Relaxed point defects in Ba3In2Sn2 (Immm)

Each is one defect in a periodic cell, named by the atoms that it adds and removes. Nearby atoms may have rearranged, and its site needn't be the most stable one. Unless it was free, the lattice is the bulk crystal's, which may come from another functional.

One Ba vacancy (Ba23In16Sn16), relaxed in r2SCAN:
55
Lattice="0 10.5733 0 -9.5148 -15.86 0 -19.0296 -31.72 21.4115" pbc="T T T"
Ba -9.533 -10.573 0.035
Ba -4.739 0 0.035
In -2.379 -2.643 1.35
In -2.379 2.643 1.35
In -7.136 -7.535 1.561
In -7.136 -3.038 1.561
Sn -9.562 -13.079 2.995
Sn -9.562 -8.067 2.995
Sn -4.71 -2.506 2.995
Sn -4.71 2.506 2.995
Ba -11.795 -15.86 3.904
Ba -11.992 -10.573 3.904
Ba -7.136 -10.573 3.875
Ba -14.33 -23.719 6.698
Ba -14.33 -18.574 6.698
Ba -9.457 -13.287 6.698
Ba -9.457 -7.859 6.698
Sn -11.899 -15.86 7.649
Sn -11.888 -10.573 7.649
Sn -7.136 -10.573 7.626
Sn -7.136 -5.287 7.759
In -14.252 -21.147 9.338
In -14.275 -15.86 9.273
In -9.535 -15.86 9.338
In -9.512 -10.573 9.273
Ba -16.651 -23.787 10.702
Ba -16.651 -18.506 10.702
Ba -11.893 -18.503 10.685
Ba -11.893 -13.217 10.685
In -19.048 -31.72 12.11
In -19.031 -26.433 12.068
In -14.254 -21.147 12.11
In -14.27 -15.86 12.068
Sn -16.651 -26.433 13.726
Sn -16.651 -21.147 13.745
Sn -21.424 -31.72 13.755
Sn -21.392 -26.433 13.755
Ba -19.025 -29.073 14.631
Ba -19.025 -23.794 14.631
Ba -14.277 -23.794 14.631
Ba -14.277 -18.5 14.631
Ba -21.425 -31.72 17.497
Ba -21.391 -26.433 17.497
Ba -16.651 -26.433 17.536
Ba -16.651 -21.147 17.522
Sn -23.816 -39.615 18.403
Sn -23.816 -34.398 18.403
Sn -19.001 -29.112 18.403
Sn -19.001 -23.755 18.403
In -21.408 -34.363 19.997
In -21.408 -29.077 19.997
In -26.166 -39.829 20.15
In -26.166 -34.184 20.15
Ba -23.773 -37.007 21.38
Ba -19.043 -31.72 21.38

One In vacancy (Ba24In15Sn16), relaxed in r2SCAN:
55
Lattice="0 10.5733 0 -9.5148 -15.86 0 -19.0296 -31.72 21.4115" pbc="T T T"
Ba -9.515 -15.86 0.011
Ba -9.515 -10.573 0.001
Ba -4.755 -5.287 0.003
Ba -4.76 0 0.003
In -7.149 -7.929 1.395
In -7.149 -2.644 1.395
In -2.365 -2.643 1.395
In -2.365 2.643 1.395
Sn -4.757 -7.93 3.013
Sn -4.757 -2.643 3.013
Sn -9.515 -13.224 3.072
Sn -9.515 -7.923 3.072
Ba -11.929 -15.86 3.956
Ba -11.878 -10.573 3.957
Ba -7.151 -10.573 3.957
Ba -7.101 -5.287 3.956
Ba -14.272 -23.79 6.765
Ba -14.272 -18.503 6.765
Ba -9.515 -13.388 6.904
Ba -9.515 -7.758 6.904
Sn -11.975 -15.86 7.693
Sn -11.848 -10.573 7.671
Sn -7.182 -10.573 7.671
Sn -7.054 -5.287 7.693
In -14.21 -21.147 9.292
In -14.334 -15.86 9.292
In -9.515 -10.573 9.304
Ba -16.686 -23.677 10.659
Ba -16.686 -18.616 10.659
Ba -11.858 -18.39 10.659
Ba -11.858 -13.33 10.659
In -19.03 -31.72 11.986
In -19.03 -26.433 12.057
In -14.248 -21.147 12.077
In -14.296 -15.86 12.077
Sn -21.437 -31.72 13.738
Sn -21.398 -26.433 13.719
Sn -16.661 -26.433 13.719
Sn -16.622 -21.147 13.738
Ba -19.03 -29.091 14.56
Ba -19.03 -23.775 14.56
Ba -14.272 -23.79 14.615
Ba -14.272 -18.503 14.615
Ba -21.415 -31.72 17.474
Ba -21.411 -26.433 17.474
Ba -16.648 -26.433 17.474
Ba -16.644 -21.147 17.474
Sn -23.787 -39.65 18.388
Sn -23.787 -34.363 18.388
Sn -19.03 -29.076 18.353
Sn -19.03 -23.791 18.353
In -26.177 -39.647 20.023
In -26.177 -34.366 20.023
In -21.396 -34.36 20.023
In -21.396 -29.08 20.023

One Sn vacancy (Ba24In16Sn15), relaxed in r2SCAN:
55
Lattice="0 10.5733 0 -9.5148 -15.86 0 -19.0296 -31.72 21.4115" pbc="T T T"
Ba -9.51 -10.573 0.002
Ba -4.755 -5.287 -0.001
Ba -4.763 0 0.002
Ba -0.003 0 -0.001
In -7.136 -7.93 1.387
In -7.136 -2.644 1.387
In -2.379 -2.643 1.401
In -2.379 2.643 1.401
Sn -9.509 -13.236 3.063
Sn -9.509 -7.91 3.063
Sn -4.763 -7.91 3.063
Sn -4.763 -2.663 3.063
Ba -7.136 -5.287 3.832
Ba -11.914 -15.86 3.926
Ba -11.873 -10.573 3.926
Ba -7.136 -10.573 3.932
Ba -14.208 -18.483 6.799
Ba -14.208 -13.237 6.799
Ba -9.579 -13.196 6.799
Ba -9.579 -7.951 6.799
Sn -11.913 -15.86 7.659
Sn -11.874 -10.573 7.659
Sn -7.136 -10.573 7.651
In -14.429 -21.147 9.191
In -9.358 -5.287 9.191
In -14.283 -15.86 9.306
In -9.504 -10.573 9.306
Ba -16.651 -23.785 10.716
Ba -16.651 -18.508 10.716
Ba -11.893 -18.503 10.654
Ba -11.893 -13.217 10.654
In -19.04 -31.72 12.025
In -14.262 -21.147 12.025
In -19.039 -26.433 12.08
In -14.263 -15.86 12.08
Sn -21.413 -31.72 13.74
Sn -21.404 -26.433 13.74
Sn -16.651 -26.433 13.718
Sn -16.651 -21.147 13.716
Ba -19.028 -29.088 14.602
Ba -19.028 -23.779 14.602
Ba -14.273 -23.779 14.602
Ba -14.273 -18.515 14.602
Ba -21.41 -31.72 17.479
Ba -21.406 -26.433 17.479
Ba -16.651 -26.433 17.469
Ba -16.651 -21.147 17.465
Sn -23.787 -39.651 18.365
Sn -23.787 -34.362 18.365
Sn -19.029 -29.075 18.365
Sn -19.029 -23.791 18.365
In -26.166 -39.639 20.013
In -26.166 -34.374 20.013
In -21.408 -34.363 20.023
In -21.408 -29.077 20.023
